Relaxed surfaces of PtTe (P4/nmm)

Miller indices refer to the conventional cell with roughly a = 3.9 Å, c = 5.8 Å. A slab's termination, or an adsorbate's site, needn't be the most stable one. Unless it was free, the lattice is the bulk crystal's, which may come from another functional.

A (001) slab (4 Pt and 4 Te atoms), relaxed in RPBE:
8
Lattice="3.9454 0 0 0 3.9454 0 0 0 23.8188" pbc="T T F"
Te 1.973 0 7.03
Pt 0 0 8.857
Pt 1.973 1.973 8.857
Te 0 1.973 10.825
Te 1.973 0 12.994
Pt 0 0 14.962
Pt 1.973 1.973 14.962
Te 0 1.973 16.788

A (001) slab with H added as an adsorbate (1 H, 8 Pt and 8 Te atoms), relaxed in RPBE with the first 10 atoms held:
17
Lattice="3.9454 3.9454 0 -3.9454 3.9454 0 0 0 23.8188" pbc="T T F"
Te -1.973 3.945 5.78
Te 1.973 3.945 5.78
Pt 0 0 7.607
Pt -1.973 1.973 7.607
Pt 1.973 1.973 7.607
Pt 0 3.945 7.607
Te 0 1.973 9.575
Te 0 5.918 9.575
Te -1.973 3.945 11.744
Te 1.973 3.945 11.744
Pt 0.019 0.044 13.587
Pt -1.929 1.992 13.587
Pt 2.002 2.02 14.133
Pt 0.047 3.975 14.133
H -1.458 4.46 14.8
Te -0.168 1.805 15.683
Te 0.309 6.227 15.656
